Relaxed structures from a DFT study of these cases:
- interstitial N in Ru2Al3 (I4/mmm)
- off-center N on Al's site in Ru2Al3 (I4/mmm)
- off-center N on Ru's site in Ru2Al3 (I4/mmm)

They can include metastable forms and reference structures, such as a clean host or a free molecule. Learned potentials proposed many of the starting structures, and made any amorphous part.

A periodic cell (Al147NRu98), relaxed in r2SCAN:
246
Lattice="0 0 -14.2891 -10.7692 -10.7692 7.1445 -10.7692 10.7692 7.1445" pbc="T T T"
Ru -1.538 -1.52 -12.774
Ru -1.538 1.52 -12.774
Al -3.087 -3.063 -11.509
Al -3.137 0 -11.475
Al -3.087 3.063 -11.509
Al -4.616 -4.612 -9.912
Al -4.641 -1.551 -9.905
Al -1.538 -1.54 -9.92
Al -1.538 1.54 -9.92
Al -4.641 1.551 -9.905
Al -4.616 4.612 -9.912
Ru -6.164 -3.082 -8.651
Ru -3.078 -3.073 -8.656
Ru -6.166 0 -8.652
Ru -3.083 0 -8.671
Ru -6.164 3.082 -8.651
Ru -3.078 3.073 -8.656
Al -10.73 -7.687 -7.145
Al -7.699 -4.622 -7.145
Al -4.612 -4.613 -7.145
Al -7.702 -1.541 -7.145
Al -4.62 -1.536 -7.145
Al -1.538 -1.529 -7.145
Al -7.702 1.541 -7.145
Al -4.62 1.536 -7.145
Al -1.538 1.529 -7.145
Al -7.699 4.622 -7.145
Al -4.612 4.613 -7.145
Al -10.73 7.687 -7.145
Ru -12.308 -6.187 -5.629
Ru -9.227 -6.161 -5.628
Ru -12.308 -3.092 -5.635
Ru -9.237 -3.084 -5.634
Ru -6.164 -3.082 -5.639
Ru -3.078 -3.073 -5.633
Ru -12.308 0 -5.637
Ru -9.239 0 -5.636
Ru -6.166 0 -5.637
Ru -3.083 0 -5.618
Ru -12.308 3.092 -5.635
Ru -9.237 3.084 -5.634
Ru -6.164 3.082 -5.639
Ru -3.078 3.073 -5.633
Ru -12.308 6.187 -5.629
Ru -9.227 6.161 -5.628
Al -10.76 -7.706 -4.365
Al -13.843 -4.626 -4.375
Al -10.772 -4.626 -4.375
Al -7.697 -4.621 -4.377
Al -4.616 -4.612 -4.377
Al -4.641 -1.551 -4.384
Al -13.841 -1.542 -4.375
Al -10.774 -1.542 -4.375
Al -7.704 -1.541 -4.38
Al -1.538 -1.54 -4.37
Al -13.841 1.542 -4.375
Al -10.774 1.542 -4.375
Al -7.704 1.541 -4.38
Al -1.538 1.54 -4.37
Al -4.641 1.551 -4.384
Al -13.843 4.626 -4.375
Al -10.772 4.626 -4.375
Al -7.697 4.621 -4.377
Al -4.616 4.612 -4.377
Al -10.76 7.706 -4.365
Al -12.308 -6.162 -2.768
Al -9.23 -6.157 -2.767
Al -6.149 -6.148 -2.768
Al -15.377 -3.082 -2.773
Al -12.308 -3.083 -2.772
Al -9.238 -3.082 -2.773
Al -6.176 -3.09 -2.781
Al -3.087 -3.063 -2.78
Al -15.376 0 -2.773
Al -12.308 0 -2.772
Al -9.239 0 -2.773
Al -6.175 0 -2.786
Al -3.137 0 -2.814
Al -15.377 3.082 -2.773
Al -12.308 3.083 -2.772
Al -9.238 3.082 -2.773
Al -6.176 3.09 -2.781
Al -3.087 3.063 -2.78
Al -6.149 6.148 -2.768
Al -12.308 6.162 -2.768
Al -9.23 6.157 -2.767
Ru -10.768 -7.697 -1.512
Ru -16.918 -4.618 -1.51
Ru -13.844 -4.62 -1.512
Ru -10.771 -4.62 -1.512
Ru -7.697 -4.618 -1.51
Ru -4.619 -4.608 -1.516
Ru -16.913 -1.541 -1.516
Ru -13.842 -1.541 -1.513
Ru -10.773 -1.541 -1.513
Ru -7.702 -1.541 -1.516
Ru -4.646 -1.548 -1.527
Ru -1.538 -1.52 -1.515
Ru -16.913 1.541 -1.516
Ru -13.842 1.541 -1.513
Ru -10.773 1.541 -1.513
Ru -7.702 1.541 -1.516
Ru -4.646 1.548 -1.527
Ru -1.538 1.52 -1.515
Ru -16.918 4.618 -1.51
Ru -13.844 4.62 -1.512
Ru -10.771 4.62 -1.512
Ru -7.697 4.618 -1.51
Ru -4.619 4.608 -1.516
Ru -10.768 7.697 -1.512
Al -12.308 -6.158 0
Al -9.234 -6.157 0
Al -6.147 -6.147 0
Al -18.447 -3.082 0
Al -15.378 -3.077 0
Al -12.308 -3.08 0
Al -9.237 -3.077 0
Al -6.168 -3.082 0
Al -3.116 -3.082 0
Al -21.227 0 0
Al -18.414 0 0
Al -15.375 0 0
Al -12.308 0 0
Al -9.24 0 0
Al -6.201 0 0
Al -3.388 0 0
N -1.538 0 0
Al -18.447 3.082 0
Al -15.378 3.077 0
Al -12.308 3.08 0
Al -9.237 3.077 0
Al -6.168 3.082 0
Al -3.116 3.082 0
Al -6.147 6.147 0
Al -12.308 6.158 0
Al -9.234 6.157 0
Ru -10.768 -7.697 1.512
Ru -16.918 -4.618 1.51
Ru -13.844 -4.62 1.512
Ru -10.771 -4.62 1.512
Ru -7.697 -4.618 1.51
Ru -4.619 -4.608 1.516
Ru -19.97 -1.548 1.527
Ru -16.913 -1.541 1.516
Ru -13.842 -1.541 1.513
Ru -10.773 -1.541 1.513
Ru -7.702 -1.541 1.516
Ru -4.646 -1.548 1.527
Ru -19.97 1.548 1.527
Ru -16.913 1.541 1.516
Ru -13.842 1.541 1.513
Ru -10.773 1.541 1.513
Ru -7.702 1.541 1.516
Ru -4.646 1.548 1.527
Ru -16.918 4.618 1.51
Ru -13.844 4.62 1.512
Ru -10.771 4.62 1.512
Ru -7.697 4.618 1.51
Ru -4.619 4.608 1.516
Ru -10.768 7.697 1.512
Al -12.308 -6.162 2.768
Al -9.23 -6.157 2.767
Al -6.149 -6.148 2.768
Al -18.439 -3.09 2.781
Al -15.377 -3.082 2.773
Al -12.308 -3.083 2.772
Al -9.238 -3.082 2.773
Al -6.176 -3.09 2.781
Al -21.479 0 2.814
Al -18.441 0 2.786
Al -15.376 0 2.773
Al -12.308 0 2.772
Al -9.239 0 2.773
Al -6.175 0 2.786
Al -18.439 3.09 2.781
Al -15.377 3.082 2.773
Al -12.308 3.083 2.772
Al -9.238 3.082 2.773
Al -6.176 3.09 2.781
Al -6.149 6.148 2.768
Al -12.308 6.162 2.768
Al -9.23 6.157 2.767
Al -10.76 -7.706 4.365
Al -13.843 -4.626 4.375
Al -10.772 -4.626 4.375
Al -7.697 -4.621 4.377
Al -19.975 -1.551 4.384
Al -16.911 -1.541 4.38
Al -13.841 -1.542 4.375
Al -10.774 -1.542 4.375
Al -7.704 -1.541 4.38
Al -16.911 1.541 4.38
Al -13.841 1.542 4.375
Al -10.774 1.542 4.375
Al -7.704 1.541 4.38
Al -19.975 1.551 4.384
Al -13.843 4.626 4.375
Al -10.772 4.626 4.375
Al -7.697 4.621 4.377
Al -10.76 7.706 4.365
Ru -12.308 -6.187 5.629
Ru -9.227 -6.161 5.628
Ru -18.451 -3.082 5.639
Ru -15.378 -3.084 5.634
Ru -12.308 -3.092 5.635
Ru -9.237 -3.084 5.634
Ru -21.532 0 5.618
Ru -18.449 0 5.637
Ru -15.376 0 5.636
Ru -12.308 0 5.637
Ru -9.239 0 5.636
Ru -18.451 3.082 5.639
Ru -15.378 3.084 5.634
Ru -12.308 3.092 5.635
Ru -9.237 3.084 5.634
Ru -12.308 6.187 5.629
Ru -9.227 6.161 5.628
Al -13.843 -4.627 7.145
Al -10.772 -4.627 7.145
Al -19.995 -1.536 7.145
Al -16.913 -1.541 7.145
Al -13.843 -1.545 7.145
Al -10.772 -1.545 7.145
Al -19.995 1.536 7.145
Al -16.913 1.541 7.145
Al -13.843 1.545 7.145
Al -10.772 1.545 7.145
Al -13.843 4.627 7.145
Al -10.772 4.627 7.145
Ru -18.451 -3.082 8.651
Ru -15.378 -3.084 8.655
Ru -21.532 0 8.671
Ru -18.449 0 8.652
Ru -15.376 0 8.653
Ru -18.451 3.082 8.651
Ru -15.378 3.084 8.655
Al -19.975 -1.551 9.905
Al -16.911 -1.541 9.909
Al -16.911 1.541 9.909
Al -19.975 1.551 9.905
Al -18.439 -3.09 11.508
Al -21.479 0 11.475
Al -18.441 0 11.503
Al -18.439 3.09 11.508
Ru -19.97 -1.548 12.762
Ru -19.97 1.548 12.762

A periodic cell (Al146NRu98, net moment 0.9 μB), relaxed in r2SCAN:
245
Lattice="0 0 -14.2891 -10.7692 -10.7692 7.1445 -10.7692 10.7692 7.1445" pbc="T T T"
Al -3.048 -0.015 -11.531
Al -4.613 -4.615 -9.921
Al -4.606 -1.54 -9.919
Al -4.599 1.533 -9.919
Al -1.525 1.522 -9.919
Al -4.607 4.609 -9.917
Ru -6.163 -6.152 -8.664
Ru -6.148 -3.073 -8.657
Ru -6.145 0 -8.659
Ru -3.068 -0.005 -8.658
Ru -6.145 3.072 -8.658
Ru -6.151 6.148 -8.661
Al -7.683 -7.659 -7.145
Al -7.683 -4.602 -7.145
Al -4.619 -4.621 -7.145
Al -7.689 -1.534 -7.145
Al -4.608 -1.538 -7.145
Al -7.686 1.534 -7.145
Al -4.606 1.534 -7.145
Al -7.688 4.607 -7.145
Al -4.612 4.611 -7.145
Al -7.678 7.663 -7.145
Ru -12.252 -9.249 -5.697
Ru -9.287 -9.249 -5.697
Ru -6.163 -6.152 -5.625
Ru -12.317 -6.125 -5.617
Ru -9.221 -6.125 -5.617
Ru -12.312 -3.07 -5.629
Ru -9.227 -3.07 -5.629
Ru -6.148 -3.073 -5.632
Ru -12.311 0 -5.631
Ru -9.227 0 -5.631
Ru -6.145 0 -5.63
Ru -3.068 -0.005 -5.631
Ru -12.311 3.069 -5.633
Ru -9.228 3.069 -5.633
Ru -6.145 3.072 -5.631
Ru -12.309 6.134 -5.632
Ru -9.229 6.134 -5.632
Ru -6.151 6.148 -5.628
Ru -12.313 9.199 -5.643
Ru -9.225 9.199 -5.643
Al -13.818 -7.7 -4.375
Al -7.72 -7.7 -4.375
Al -13.86 -4.594 -4.361
Al -10.769 -4.597 -4.358
Al -7.679 -4.594 -4.361
Al -4.613 -4.615 -4.368
Al -13.852 -1.534 -4.372
Al -10.769 -1.534 -4.372
Al -7.686 -1.534 -4.372
Al -4.606 -1.54 -4.37
Al -13.853 1.537 -4.373
Al -10.769 1.536 -4.373
Al -7.685 1.537 -4.373
Al -4.599 1.533 -4.37
Al -1.525 1.522 -4.37
Al -13.85 4.605 -4.373
Al -10.769 4.604 -4.373
Al -7.688 4.605 -4.373
Al -4.607 4.609 -4.372
Al -13.835 7.692 -4.384
Al -10.769 7.674 -4.381
Al -7.703 7.692 -4.384
Al -10.769 10.706 -4.408
Al -10.769 -7.655 -4.343
Al -6.162 -6.16 -2.773
Al -12.317 -6.138 -2.766
Al -9.221 -6.138 -2.766
Al -15.389 -3.072 -2.767
Al -12.311 -3.068 -2.764
Al -9.228 -3.068 -2.764
Al -6.149 -3.072 -2.767
Al -15.395 0.002 -2.769
Al -12.312 0.003 -2.769
Al -9.227 0.003 -2.769
Al -6.144 0.002 -2.769
Al -3.048 -0.015 -2.758
Al -15.396 3.072 -2.77
Al -12.312 3.071 -2.769
Al -9.227 3.071 -2.769
Al -6.142 3.072 -2.77
Al -12.31 6.145 -2.773
Al -9.228 6.145 -2.773
Al -6.156 6.154 -2.777
Al -12.309 9.214 -2.772
Al -9.229 9.214 -2.772
Ru -13.836 -7.698 -1.515
Ru -10.769 -7.692 -1.526
Ru -7.702 -7.698 -1.515
Ru -13.85 -4.611 -1.509
Ru -10.769 -4.609 -1.51
Ru -7.688 -4.611 -1.509
Ru -16.92 -1.54 -1.512
Ru -13.85 -1.534 -1.509
Ru -10.769 -1.533 -1.51
Ru -7.688 -1.534 -1.509
Ru -4.618 -1.54 -1.512
Ru -16.96 1.537 -1.516
Ru -13.861 1.538 -1.509
Ru -10.769 1.538 -1.508
Ru -7.677 1.538 -1.509
Ru -4.578 1.537 -1.516
Ru -13.853 4.61 -1.512
Ru -10.769 4.608 -1.511
Ru -7.686 4.61 -1.512
Ru -13.846 7.685 -1.51
Ru -10.769 7.682 -1.511
Ru -7.692 7.685 -1.51
Ru -10.769 10.756 -1.515
Al -12.298 -9.235 0
Al -9.24 -9.235 0
Al -12.305 -6.155 0
Al -9.233 -6.155 0
Al -6.158 -6.159 0
Al -15.39 -3.077 0
Al -12.308 -3.072 0
Al -9.23 -3.072 0
Al -6.149 -3.077 0
Al -18.46 -0.034 0
Al -15.397 0.002 0
Al -12.312 0.001 0
Al -9.227 0.001 0
Al -6.142 0.002 0
Al -3.079 -0.034 0
Al -15.398 3.076 0
Al -12.313 3.075 0
Al -9.226 3.075 0
Al -6.141 3.076 0
Al -12.309 6.147 0
Al -9.23 6.147 0
Al -6.15 6.148 0
Al -12.306 9.22 0
Al -9.233 9.22 0
Ru -13.836 -7.698 1.515
Ru -10.769 -7.692 1.526
Ru -7.702 -7.698 1.515
Ru -13.85 -4.611 1.509
Ru -10.769 -4.609 1.51
Ru -7.688 -4.611 1.509
Ru -16.92 -1.54 1.512
Ru -13.85 -1.534 1.509
Ru -10.769 -1.533 1.51
Ru -7.688 -1.534 1.509
Ru -4.618 -1.54 1.512
Ru -16.96 1.537 1.516
Ru -13.861 1.538 1.509
Ru -10.769 1.538 1.508
Ru -7.677 1.538 1.509
Ru -4.578 1.537 1.516
Ru -13.853 4.61 1.512
Ru -10.769 4.608 1.511
Ru -7.686 4.61 1.512
Ru -13.846 7.685 1.51
Ru -10.769 7.682 1.511
Ru -7.692 7.685 1.51
Ru -10.769 10.756 1.515
Al -6.162 -6.16 2.773
Al -12.317 -6.138 2.766
Al -9.221 -6.138 2.766
Al -15.389 -3.072 2.767
Al -12.311 -3.068 2.764
Al -9.228 -3.068 2.764
Al -6.149 -3.072 2.767
Al -18.49 -0.015 2.758
Al -15.395 0.002 2.769
Al -12.312 0.003 2.769
Al -9.227 0.003 2.769
Al -6.144 0.002 2.769
Al -15.396 3.072 2.77
Al -12.312 3.071 2.769
Al -9.227 3.071 2.769
Al -6.142 3.072 2.77
Al -12.31 6.145 2.773
Al -9.228 6.145 2.773
Al -6.156 6.154 2.777
Al -12.309 9.214 2.772
Al -9.229 9.214 2.772
Al -10.769 -7.655 4.343
Al -13.818 -7.7 4.375
Al -7.72 -7.7 4.375
Al -13.86 -4.594 4.361
Al -10.769 -4.597 4.358
Al -7.679 -4.594 4.361
Al -16.932 -1.54 4.37
Al -13.852 -1.534 4.372
Al -10.769 -1.534 4.372
Al -7.686 -1.534 4.372
Al -20.014 1.522 4.37
Al -16.939 1.533 4.37
Al -13.853 1.537 4.373
Al -10.769 1.536 4.373
Al -7.685 1.537 4.373
Al -13.85 4.605 4.373
Al -10.769 4.604 4.373
Al -7.688 4.605 4.373
Al -13.835 7.692 4.384
Al -10.769 7.674 4.381
Al -7.703 7.692 4.384
Al -10.769 10.706 4.408
Ru -15.376 -6.152 5.625
Ru -12.317 -6.125 5.617
Ru -9.221 -6.125 5.617
Ru -15.39 -3.073 5.632
Ru -12.312 -3.07 5.629
Ru -9.227 -3.07 5.629
Ru -18.471 -0.005 5.631
Ru -15.394 0 5.63
Ru -12.311 0 5.631
Ru -9.227 0 5.631
Ru -15.394 3.072 5.631
Ru -12.311 3.069 5.633
Ru -9.228 3.069 5.633
Ru -15.388 6.148 5.628
Ru -12.309 6.134 5.632
Ru -9.229 6.134 5.632
Ru -12.313 9.199 5.643
Ru -9.225 9.199 5.643
Ru -12.252 -9.249 5.697
Ru -9.287 -9.249 5.697
N -10.769 -9.309 7.145
Al -13.856 -7.659 7.145
Al -10.769 -7.383 7.145
Al -13.855 -4.602 7.145
Al -10.769 -4.57 7.145
Al -16.93 -1.538 7.145
Al -13.85 -1.534 7.145
Al -10.769 -1.531 7.145
Al -16.933 1.534 7.145
Al -13.852 1.534 7.145
Al -10.769 1.532 7.145
Al -13.851 4.607 7.145
Al -10.769 4.608 7.145
Al -13.86 7.663 7.145
Al -10.769 7.68 7.145
Ru -15.376 -6.152 8.664
Ru -15.39 -3.073 8.657
Ru -18.471 -0.005 8.658
Ru -15.394 0 8.659
Ru -15.394 3.072 8.658
Ru -15.388 6.148 8.661
Al -16.932 -1.54 9.919
Al -20.014 1.522 9.919
Al -16.939 1.533 9.919
Al -18.49 -0.015 11.531

A periodic cell (Al146NRu98), relaxed in r2SCAN:
245
Lattice="0 0 -14.2891 -10.7692 -10.7692 7.1445 -10.7692 10.7692 7.1445" pbc="T T T"
Ru -1.548 -1.529 -12.77
Ru -1.543 1.535 -12.775
Al -3.088 -3.077 -11.508
Al -3.097 0.021 -11.51
Al -3.082 3.079 -11.518
Al -4.624 -4.619 -9.914
Al -4.624 -1.535 -9.914
Al -1.556 -1.521 -9.923
Al -4.63 1.553 -9.911
Al -4.621 4.616 -9.914
Ru -6.158 -6.159 -8.654
Ru -6.156 -3.077 -8.654
Ru -3.08 -3.077 -8.664
Ru -6.158 0.005 -8.654
Ru -3.086 0.009 -8.661
Ru -6.168 3.091 -8.658
Ru -3.082 3.081 -8.654
Ru -6.188 6.154 -8.659
Al -1.563 -1.514 -7.165
Al -10.769 -10.748 -7.126
Al -10.769 -7.701 -7.142
Al -7.695 -4.618 -7.145
Al -7.695 -1.536 -7.145
Al -4.609 -1.538 -7.145
Al -10.769 1.547 -7.142
Al -7.696 1.544 -7.145
Al -4.612 1.535 -7.143
Al -1.539 1.532 -7.145
Al -10.769 4.594 -7.126
Al -7.701 4.624 -7.148
Al -4.621 4.619 -7.145
Al -10.769 7.692 -6.889
Ru -12.308 -6.157 -5.632
Ru -9.23 -6.157 -5.632
Ru -6.153 -6.155 -5.637
Ru -12.309 -3.077 -5.632
Ru -9.229 -3.077 -5.632
Ru -6.151 -3.077 -5.637
Ru -12.308 0.003 -5.632
Ru -9.23 0.003 -5.632
Ru -6.153 0.001 -5.637
Ru -3.063 -0.014 -5.62
Ru -12.312 3.08 -5.631
Ru -9.226 3.08 -5.631
Ru -6.148 3.071 -5.638
Ru -3.078 3.076 -5.637
Ru -12.317 6.144 -5.625
Ru -9.221 6.144 -5.625
Ru -6.157 6.149 -5.631
Al -10.769 -10.758 -4.363
Al -10.769 -7.692 -4.372
Al -13.85 -4.616 -4.374
Al -10.769 -4.615 -4.373
Al -7.689 -4.616 -4.374
Al -4.623 -4.624 -4.388
Al -13.85 -1.538 -4.374
Al -10.769 -1.539 -4.373
Al -7.689 -1.538 -4.374
Al -4.623 -1.53 -4.388
Al -13.851 1.536 -4.373
Al -10.769 1.538 -4.372
Al -7.687 1.536 -4.373
Al -4.609 1.532 -4.376
Al -1.547 1.546 -4.388
Al -13.867 4.595 -4.366
Al -10.769 4.604 -4.363
Al -7.672 4.595 -4.366
Al -4.613 4.61 -4.373
Al -10.769 7.692 -4.293
Al -12.312 -9.222 -2.77
Al -9.227 -9.222 -2.77
Al -12.31 -6.152 -2.77
Al -9.228 -6.152 -2.77
Al -15.397 -3.077 -2.771
Al -12.311 -3.077 -2.771
Al -9.227 -3.077 -2.771
Al -6.142 -3.077 -2.771
Al -3.12 -3.077 -2.812
Al -15.391 -0.001 -2.769
Al -12.31 -0.001 -2.77
Al -9.228 -0.001 -2.77
Al -6.148 -0.001 -2.769
Al -3.054 -0.023 -2.801
Al -15.399 3.062 -2.767
Al -12.312 3.068 -2.77
Al -9.227 3.068 -2.77
Al -6.139 3.062 -2.767
Al -3.076 3.071 -2.769
Al -12.325 6.136 -2.779
Al -9.213 6.136 -2.779
Ru -10.769 7.692 -1.576
Ru -10.769 -10.766 -1.52
Ru -10.769 -7.69 -1.509
Ru -7.687 -7.688 -1.51
Ru -13.86 -4.613 -1.512
Ru -10.769 -4.614 -1.512
Ru -7.679 -4.613 -1.512
Ru -16.958 -1.539 -1.514
Ru -13.86 -1.541 -1.512
Ru -10.769 -1.54 -1.512
Ru -7.679 -1.541 -1.512
Ru -4.581 -1.539 -1.514
Ru -16.937 1.525 -1.514
Ru -13.851 1.534 -1.51
Ru -10.769 1.536 -1.509
Ru -7.687 1.534 -1.51
Ru -4.602 1.525 -1.514
Ru -1.538 1.504 -1.514
Ru -13.855 4.607 -1.516
Ru -10.769 4.612 -1.52
Ru -7.684 4.607 -1.516
Ru -4.611 4.61 -1.51
Al -12.31 -6.152 0
Al -9.228 -6.152 0
Al -18.44 -3.077 0.018
Al -15.393 -3.077 0.002
Al -12.31 -3.077 0.001
Al -9.228 -3.077 0.001
Al -6.145 -3.077 0.002
Al -3.098 -3.077 0.018
Al -18.47 -0.009 -0.003
Al -15.39 -0.003 0
Al -12.31 -0.002 0
Al -9.228 -0.002 0
Al -6.148 -0.003 0
Al -3.068 -0.009 -0.003
Al -18.465 3.071 0
Al -15.381 3.081 0.001
Al -12.308 3.084 -0.001
Al -9.23 3.084 -0.001
Al -6.158 3.081 0.001
Al -3.074 3.071 0
Al -12.332 6.13 -0.02
Al -9.207 6.13 -0.02
Al -15.378 6.153 -0.001
Al -6.161 6.153 -0.001
Ru -10.769 7.692 1.335
Ru -10.769 -7.695 1.508
Ru -7.691 -7.693 1.507
Ru -13.849 -4.616 1.512
Ru -10.769 -4.617 1.512
Ru -7.689 -4.616 1.512
Ru -19.99 -1.529 1.52
Ru -16.926 -1.534 1.514
Ru -13.849 -1.538 1.512
Ru -10.769 -1.537 1.512
Ru -7.689 -1.538 1.512
Ru -4.612 -1.534 1.514
Ru -19.996 1.535 1.514
Ru -16.917 1.544 1.507
Ru -13.847 1.539 1.507
Ru -10.769 1.541 1.508
Ru -7.691 1.539 1.507
Ru -4.621 1.544 1.507
Ru -13.833 4.629 1.525
Ru -10.769 4.63 1.52
Ru -7.706 4.629 1.525
Ru -4.616 4.615 1.507
Ru -13.832 7.692 1.52
Ru -7.707 7.692 1.52
Ru -10.769 10.755 1.52
Al -9.222 -9.223 2.756
Al -12.308 -6.157 2.77
Al -9.231 -6.157 2.77
Al -18.45 -3.077 2.782
Al -15.384 -3.077 2.772
Al -12.307 -3.077 2.772
Al -9.231 -3.077 2.772
Al -6.154 -3.077 2.772
Al -18.441 0.021 2.779
Al -15.382 0.005 2.771
Al -12.308 0.003 2.77
Al -9.231 0.003 2.77
Al -6.156 0.005 2.771
Al -18.457 3.079 2.771
Al -15.378 3.083 2.768
Al -12.316 3.069 2.756
Al -9.222 3.069 2.756
Al -6.16 3.083 2.768
Al -6.146 6.145 2.756
Al -12.234 6.228 2.776
Al -9.305 6.228 2.776
Al -12.234 9.157 2.776
Al -9.305 9.157 2.776
Al -10.769 -10.726 4.332
Al -13.823 4.638 4.343
Al -10.769 4.572 4.332
Al -7.715 4.638 4.343
Al -10.769 -7.704 4.374
Al -16.914 -4.619 4.375
Al -13.845 -4.618 4.375
Al -10.769 -4.619 4.374
Al -7.694 -4.618 4.375
Al -19.983 -1.521 4.366
Al -16.914 -1.535 4.375
Al -13.845 -1.536 4.375
Al -10.769 -1.535 4.374
Al -7.694 -1.536 4.375
Al -13.845 1.545 4.375
Al -7.693 1.545 4.375
Al -16.908 1.553 4.378
Al -10.769 1.55 4.374
Al -16.917 4.616 4.375
N -10.769 7.692 5.438
Ru -12.305 -6.167 5.633
Ru -9.233 -6.167 5.633
Ru -18.458 -3.077 5.625
Ru -15.382 -3.077 5.635
Ru -12.306 -3.077 5.633
Ru -9.233 -3.077 5.633
Ru -18.453 0.009 5.628
Ru -15.38 0.005 5.635
Ru -12.305 0.013 5.633
Ru -9.233 0.013 5.633
Ru -15.371 3.091 5.631
Ru -12.308 3.112 5.63
Ru -9.231 3.112 5.63
Ru -15.35 6.154 5.63
Ru -12.216 6.245 5.574
Ru -9.322 6.245 5.574
Ru -12.216 9.139 5.574
Ru -9.322 9.139 5.574
Al -13.844 -4.618 7.144
Al -10.769 -4.618 7.146
Al -19.976 -1.514 7.124
Al -16.93 -1.538 7.144
Al -13.844 -1.536 7.144
Al -10.769 -1.536 7.146
Al -20 1.532 7.144
Al -16.927 1.535 7.146
Al -13.843 1.544 7.145
Al -16.917 4.619 7.145
Al -13.837 4.624 7.141
Ru -15.387 -3.077 8.652
Ru -18.475 -0.014 8.67
Ru -15.385 0.001 8.652
Ru -15.39 3.071 8.651
Ru -15.381 6.149 8.658
Al -16.915 -1.53 9.901
Al -16.929 1.532 9.913
Al -16.925 4.61 9.916
Al -18.418 -3.077 11.477
Al -18.484 -0.023 11.488
Al -18.462 3.071 11.52
Ru -20 1.504 12.775
